Relaxed structures: Sn(100) on HfO2(110) (polar orthorhombic hafnia structure)

The metal film is strained to fit the substrate, and the learned potential PET-MAD placed it. DFT then relaxed the substrate's upper half and the film's two nearest planes, with the rest of the film rigid.

The strained film alone (48 Sn atoms), relaxed in r2SCAN+rVV10:
48
Lattice="-7.2482 5.0449 0 -7.2482 -10.0897 0 0 0 32.2258" pbc="T T F"
Sn -6.029 -8.073 17.347
Sn -4.216 -5.58 17.328
Sn -0.59 -0.529 17.42
Sn -2.412 -3.038 17.466
Sn -8.499 -6.447 17.599
Sn -10.92 -4.799 17.618
Sn -6.675 -3.921 17.599
Sn -9.09 -2.273 17.615
Sn -4.867 -1.392 17.609
Sn -7.298 0.261 17.604
Sn -3.047 1.112 17.588
Sn -5.467 2.776 17.604
Sn -4.923 -6.714 20.104
Sn -6.897 -9.115 20.181
Sn -3.284 -4.08 20.234
Sn -1.297 -1.675 20.237
Sn -3.73 -0.022 20.344
Sn -9.342 -7.469 20.369
Sn -11.773 -5.796 20.38
Sn -7.353 -5.071 20.372
Sn -9.789 -3.388 20.398
Sn -5.724 -2.426 20.383
Sn -8.148 -0.75 20.375
Sn -6.16 1.64 20.364
Sn -6.671 -8.359 23.354
Sn -9.087 -6.677 23.354
Sn -11.504 -4.996 23.354
Sn -6.671 -4.575 23.354
Sn -3.047 -3.314 23.354
Sn -9.087 -2.894 23.354
Sn -5.463 -1.633 23.354
Sn -11.504 -1.212 23.354
Sn -7.879 0.049 23.354
Sn -3.047 0.469 23.354
Sn -5.463 2.151 23.354
Sn -7.88 3.833 23.354
Sn -7.275 -7.939 26.288
Sn -9.692 -6.257 26.288
Sn -6.067 -4.996 26.288
Sn -12.108 -4.575 26.288
Sn -8.483 -3.314 26.288
Sn -3.651 -2.894 26.288
Sn -10.9 -1.633 26.288
Sn -6.067 -1.212 26.288
Sn -2.443 0.049 26.288
Sn -8.483 0.469 26.288
Sn -4.859 1.731 26.288
Sn -7.276 3.412 26.288

The substrate's slab alone (36 Hf and 72 O atoms), relaxed in r2SCAN+rVV10:
108
Lattice="-7.2482 5.0449 0 -7.2482 -10.0897 0 0 0 32.2258" pbc="T T F"
O -6.848 -6.695 5.515
O -9.702 -3.844 5.5
O -6.848 -1.65 5.515
O -9.702 1.201 5.5
O -2.454 1.201 5.5
O -6.848 3.395 5.515
O -9.609 -6.276 5.671
O -9.609 -1.231 5.671
O -2.361 -1.231 5.671
Hf -11.287 -5.038 5.947
Hf -4.039 -5.038 5.947
Hf -4.039 0.007 5.947
Hf -7.954 -5.118 5.973
O -13.192 -4.218 6.04
O -5.944 -4.218 6.04
Hf -7.954 -0.073 5.973
Hf -0.706 -0.073 5.973
O -5.943 0.827 6.04
O -11.689 -6.856 6.796
O -11.689 -1.811 6.796
O -4.441 -1.812 6.796
Hf -9.733 -7.581 7.228
Hf -6.286 -7.548 7.247
Hf -9.733 -2.536 7.228
Hf -6.286 -2.503 7.247
Hf -2.484 -2.536 7.228
Hf -6.286 2.542 7.247
O -8.044 -8.823 7.596
O -8.044 -3.778 7.596
O -8.044 1.267 7.596
O -8.005 -6.28 7.702
O -10.879 -4.327 7.706
O -3.631 -4.327 7.706
O -8.005 -1.235 7.702
O -3.631 0.718 7.706
O -8.005 3.81 7.702
O -10.331 -6.873 9.101
O -13.146 -3.79 9.059
O -5.897 -3.79 9.059
O -10.331 -1.828 9.101
O -3.083 -1.828 9.101
O -5.897 1.255 9.059
O -5.811 -6.303 9.154
O -5.811 -1.258 9.154
O -5.811 3.787 9.154
Hf -7.611 -5.029 9.394
Hf -7.611 0.016 9.394
Hf -0.362 0.016 9.394
Hf -11.4 -5.067 9.566
Hf -4.152 -5.067 9.566
Hf -4.152 -0.022 9.566
O -9.432 -4.352 9.977
O -9.432 0.693 9.977
O -2.184 0.693 9.977
O -7.925 -6.874 10.413
O -7.925 -1.83 10.413
O -7.925 3.215 10.413
Hf -5.964 -7.589 10.815
Hf -5.964 -2.544 10.815
Hf -5.964 2.501 10.815
Hf -9.755 -7.55 10.987
Hf -9.755 -2.505 10.987
Hf -2.507 -2.505 10.987
O -11.555 -3.78 11.227
O -4.307 -3.78 11.227
O -4.307 1.264 11.227
O -7.035 -9.395 11.28
O -11.469 -6.312 11.321
O -7.035 -4.35 11.28
O -11.469 -1.267 11.321
O -4.221 -1.267 11.321
O -7.035 0.694 11.28
O -6.484 -6.848 12.676
O -9.361 -3.755 12.678
O -6.484 -1.803 12.676
O -9.361 1.289 12.678
O -2.113 1.29 12.678
O -6.484 3.242 12.676
O -9.322 -6.298 12.784
O -9.322 -1.254 12.784
O -2.074 -1.254 12.784
Hf -11.079 -5.023 13.134
Hf -3.831 -5.023 13.134
Hf -3.831 0.022 13.134
Hf -7.632 -5.057 13.153
Hf -7.632 -0.012 13.153
Hf -0.384 -0.012 13.153
O -12.924 -4.332 13.584
O -5.676 -4.332 13.584
O -5.676 0.713 13.584
O -11.421 -6.738 14.342
O -11.421 -1.693 14.342
O -4.173 -1.693 14.342
Hf -9.412 -7.639 14.407
Hf -6.078 -7.559 14.434
Hf -9.412 -2.594 14.407
Hf -2.164 -2.594 14.407
Hf -6.078 -2.514 14.434
Hf -6.078 2.53 14.434
O -7.757 -8.797 14.709
O -7.757 -3.752 14.709
O -7.757 1.293 14.709
O -7.664 -6.364 14.882
O -10.518 -4.17 14.865
O -3.27 -4.17 14.865
O -7.664 -1.319 14.882
O -3.27 0.875 14.865
O -7.664 3.726 14.882

The strained film alone (48 Sn atoms), relaxed in r2SCAN+rVV10:
48
Lattice="-7.2482 5.0449 0 -7.2482 -10.0897 0 0 0 32.2258" pbc="T T F"
Sn -7.98 -6.305 17.206
Sn -10.396 -4.623 17.206
Sn -6.167 -3.78 17.207
Sn -12.812 -2.942 17.206
Sn -8.583 -2.098 17.207
Sn -4.356 -1.26 17.206
Sn -10.999 -0.417 17.207
Sn -6.772 0.422 17.206
Sn -2.543 1.265 17.207
Sn -9.188 2.103 17.206
Sn -4.959 2.946 17.207
Sn -7.375 4.628 17.207
Sn -6.626 -7.242 20.013
Sn -9.042 -5.561 20.013
Sn -5.066 -4.546 20.011
Sn -11.458 -3.879 20.013
Sn -7.482 -2.865 20.011
Sn -3.002 -2.197 20.013
Sn -9.898 -1.183 20.011
Sn -5.418 -0.516 20.013
Sn -1.442 0.498 20.011
Sn -7.834 1.166 20.013
Sn -3.858 2.18 20.011
Sn -6.274 3.862 20.011
Sn -5.854 -7.785 23.011
Sn -8.27 -6.103 23.011
Sn -10.686 -4.421 23.011
Sn -5.854 -4.001 23.011
Sn -2.23 -2.74 23.011
Sn -8.27 -2.319 23.011
Sn -4.646 -1.058 23.011
Sn -10.686 -0.638 23.011
Sn -7.062 0.623 23.011
Sn -2.23 1.044 23.011
Sn -4.646 2.725 23.011
Sn -7.062 4.407 23.011
Sn -6.458 -7.364 25.945
Sn -8.874 -5.683 25.945
Sn -5.25 -4.421 25.945
Sn -11.29 -4.001 25.945
Sn -7.666 -2.74 25.945
Sn -2.834 -2.32 25.945
Sn -10.082 -1.058 25.945
Sn -5.25 -0.638 25.945
Sn -1.626 0.623 25.945
Sn -7.666 1.044 25.945
Sn -4.042 2.305 25.945
Sn -6.458 3.987 25.945
